Relaxed point defects in Tl2GeTeO6 (R3)

Each is one defect in a periodic cell, named by the atoms that it adds and removes. Nearby atoms may have rearranged, and its site needn't be the most stable one. Unless it was free, the lattice is the bulk crystal's, which may come from another functional.

One interstitial Cd atom (CdGe6O36Te6Tl12, charge +2), loosely relaxed in r2SCAN+rVV10:
61
Lattice="5.097 -8.8282 0 -2.5485 -7.3569 7.2723 -7.6455 -1.4714 -7.2723" pbc="T T T"
O -3.505 -8.653 -5.662
O -3.204 -5.983 -5.676
O -6.102 -4.232 -5.693
Te -5.112 -8.845 -4.654
Ge -5.112 -2.98 -4.7
Ge -2.568 -7.396 -4.573
Te -7.652 -4.411 -4.555
O -4.302 -1.489 -3.778
O -4.085 -4.156 -3.608
O -1.483 -11.984 -3.516
O -4.519 -10.281 -3.476
O -6.665 -8.623 -3.491
O -1.558 -8.642 -3.52
O -4.134 -7.598 -3.493
O -7.021 -5.893 -3.477
O -1.925 -5.905 -3.547
O -4.096 -12.977 -3.426
Tl 0.049 -5.935 -1.963
Tl -2.404 -10.411 -1.912
Tl -5.033 -5.595 -1.939
Tl -2.55 -1.484 -1.943
Tl -5.189 -8.798 -1.378
Tl -2.515 -13.348 -0.053
Tl 0.041 -8.835 -0.02
Tl -2.438 -4.374 -0.001
Tl 2.536 -4.442 -0.017
Tl -0.059 -0.046 -0.009
O -6.147 -10.683 1.394
O -2.948 -8.842 1.387
O -6.153 -7.006 1.396
O -0.567 -13.234 1.533
O -3.487 -11.615 1.495
O -0.911 -10.534 1.542
O -8.286 -8.852 1.536
Cd -5.073 -8.843 1.548
O -3.491 -6.083 1.518
O -3.6 -14.92 1.564
O 1.656 -11.585 1.64
O 1.931 -8.879 1.615
O -0.871 -7.118 1.589
O 1.565 -6.074 1.614
O 4.121 -10.483 1.666
O -0.637 -4.422 1.673
Te -2.588 -16.164 2.588
Ge 0.01 -14.689 2.577
Te -5.081 -11.85 2.575
Ge -2.485 -10.344 2.552
Te -2.482 -7.345 2.583
Te 0.038 -11.792 2.654
Ge 2.557 -10.314 2.733
Ge 0.018 -5.862 2.722
O -4.171 -10.385 3.484
O -4.212 -7.312 3.487
O -1.55 -14.939 3.649
O -1.971 -8.871 3.648
O 0.608 -13.308 3.72
O -1.591 -11.563 3.691
O 0.979 -10.537 3.782
O -1.584 -6.12 3.758
Tl -0.266 -8.997 5.319
Tl 2.515 -13.235 5.373

One interstitial Cd atom (CdGe6O36Te6Tl12, charge +1, atomic moments summing to 0.6 μB), loosely relaxed in r2SCAN+rVV10:
61
Lattice="5.097 -8.8282 0 -2.5485 -7.3569 7.2723 -7.6455 -1.4714 -7.2723" pbc="T T T"
O -6.076 -4.186 -5.78
O -3.491 -8.61 -5.745
Ge -5.098 -2.944 -4.761
Te -5.102 -8.829 -4.706
Te -7.656 -4.409 -4.683
Ge -2.541 -7.362 -4.645
O -4.129 -13.013 -3.594
O -1.547 -11.946 -3.608
O -4.516 -10.315 -3.622
O -6.676 -8.591 -3.616
O -1.578 -8.621 -3.567
O -4.103 -7.606 -3.579
O -7.027 -5.889 -3.621
O -4.176 -4.182 -3.578
O -4.473 -1.525 -3.589
O -1.955 -5.907 -3.544
Tl -2.754 -10.17 -2.003
Tl -5.171 -6.099 -2.004
Tl 0.004 -5.873 -1.963
Tl -2.332 -1.368 -1.974
Cd 0.007 -11.751 -1.657
Tl -2.559 -13.239 -0.014
Tl 0.008 -8.854 -0.04
Tl -5.109 -8.833 -0.002
Tl -2.552 -4.446 -0.038
O 1.58 -11.565 1.529
O -6.068 -10.541 1.522
O -0.994 -10.513 1.54
O 4.111 -10.496 1.518
O -3.165 -8.852 1.542
O -8.225 -8.81 1.519
O 1.941 -8.846 1.499
O -0.952 -7.149 1.5
O -3.54 -6.104 1.516
O 1.574 -6.081 1.497
O -0.613 -4.42 1.51
O -3.517 -14.905 1.569
O -5.719 -13.26 1.577
O -0.622 -13.26 1.562
O -3.509 -11.569 1.569
O -6.043 -7.148 1.567
Te -2.534 -16.173 2.639
Ge 0.012 -14.706 2.628
Te -5.094 -11.784 2.644
Te -0.005 -11.768 2.625
Ge -2.547 -10.301 2.628
Ge 2.539 -10.308 2.59
Te -2.536 -7.356 2.588
Ge 0.007 -5.88 2.573
O -1.55 -6.079 3.647
O -1.544 -14.931 3.727
O 0.622 -13.249 3.692
O -1.584 -11.542 3.711
O -4.123 -10.499 3.708
O 0.982 -10.489 3.676
O -1.945 -8.833 3.686
O -4.1 -7.108 3.693
Tl 2.573 -13.244 5.264
Tl 0.003 -8.8 5.262
Tl 0.056 -11.78 7.182
Tl -2.511 -7.337 7.219

One interstitial Cd atom (CdGe13O78Te13Tl26), relaxed in r2SCAN+rVV10:
131
Lattice="2.5485 10.2996 7.2723 -7.6455 7.3569 -7.2723 -10.194 -2.9427 7.2723" pbc="T T T"
O -4.133 4.628 -3.595
O -11.749 5.678 -3.558
O -6.656 5.681 -3.589
O -9.587 7.342 -3.592
O -6.69 9.035 -3.605
O -7.039 11.75 -3.61
Tl -5.091 2.946 -2.004
Tl -12.737 7.359 -1.987
Tl -7.645 7.355 -2.001
Tl -5.099 11.76 -2.001
Tl -12.741 4.414 -0.063
Tl -7.648 4.41 -0.057
Tl -2.556 4.407 -0.071
Tl -10.206 8.816 -0.051
Tl -5.108 8.836 -0.067
Tl -7.599 13.187 -0.065
O -3.161 -0.029 1.534
O -11.149 1.694 1.531
O -6.066 1.695 1.544
O -0.965 1.677 1.516
O -13.721 2.74 1.526
O -8.626 2.745 1.543
O -3.534 2.735 1.527
O -15.894 4.394 1.528
O -10.808 4.401 1.536
O -5.706 4.401 1.53
O -0.601 4.389 1.507
O -13.7 6.097 1.529
O -8.616 6.102 1.527
O -3.523 6.106 1.498
O -16.269 7.144 1.517
O -0.981 7.14 1.495
O -11.182 7.153 1.535
O -6.095 7.152 1.514
O -13.359 8.813 1.542
O -8.264 8.822 1.528
O -3.147 8.822 1.498
O -11.159 10.514 1.548
O -6.064 10.517 1.53
O -8.643 11.578 1.54
O -3.533 11.561 1.523
O -5.696 13.226 1.539
O -3.504 14.923 1.534
O -6.08 15.976 1.539
O -10.837 13.237 1.579
O -8.6 14.901 1.572
Te -12.738 1.474 2.602
Te -7.649 1.478 2.624
Te -2.551 1.462 2.596
Ge -15.287 2.939 2.604
Ge -10.195 2.946 2.613
Ge -5.098 2.947 2.612
Ge 0.002 2.933 2.587
Te -15.289 5.881 2.6
Te -10.2 5.886 2.608
Te -5.101 5.895 2.593
Te -0.008 5.876 2.588
Ge -12.747 7.353 2.611
Ge -7.655 7.357 2.598
Ge -2.548 7.355 2.559
Te -12.748 10.294 2.62
Te -7.654 10.306 2.604
Te -2.536 10.296 2.588
Ge -10.209 11.774 2.629
Ge -5.093 11.763 2.608
Te -10.197 14.717 2.644
Te -5.091 14.711 2.613
Ge -7.644 16.173 2.621
O -1.614 6.076 3.639
O -4.122 7.184 3.641
O -1.907 8.804 3.636
O -7.047 -0.002 3.707
O -9.24 1.696 3.695
O -4.136 1.689 3.681
O -11.763 2.741 3.683
O -6.659 2.745 3.695
O -1.56 2.728 3.663
O -14.678 4.398 3.676
O -9.588 4.405 3.684
O -4.488 4.413 3.675
O -11.789 6.097 3.685
O -6.69 6.104 3.671
O -14.315 7.149 3.678
O -9.218 7.157 3.678
O -12.139 8.807 3.689
O -7.052 8.814 3.672
O -14.343 10.513 3.69
O -9.235 10.519 3.691
O -4.125 10.504 3.674
O -11.77 11.554 3.706
O -6.662 11.564 3.684
O -1.56 11.568 3.664
O -9.599 13.223 3.714
O -4.483 13.22 3.684
O -6.673 14.929 3.699
Tl -10.195 -0.005 5.277
Tl -2.578 4.301 5.284
Tl -12.746 4.41 5.277
Tl -7.654 4.414 5.277
Tl -10.193 8.826 5.28
Tl 0.109 8.849 5.285
Tl -5.175 8.907 5.288
Tl -12.749 13.234 5.286
Tl -7.64 13.236 5.282
Cd -2.547 7.356 6.141
Tl -7.643 1.475 7.209
Tl -10.188 5.892 7.201
Tl -5.171 5.871 7.208
Tl -12.746 10.299 7.21
Tl -7.653 10.315 7.22
Tl -2.531 10.372 7.208
O -8.608 3.159 8.796
O -6.084 4.202 8.814
O -8.25 5.873 8.802
O -11.149 7.586 8.777
O -6.043 7.581 8.809
O -8.618 8.623 8.79
O -3.513 8.652 8.849
O -10.797 10.293 8.793
O -5.709 10.291 8.824
Ge -7.653 4.41 9.881
Te -7.638 7.36 9.873
Ge -10.189 8.832 9.861
Ge -5.092 8.837 9.901
O -9.225 4.202 10.944
O -9.231 7.582 10.939
O -9.577 10.286 10.94
O -7.043 5.871 10.953
O -4.141 7.585 10.991
O -6.664 8.622 10.961
Tl -7.63 7.357 14.486
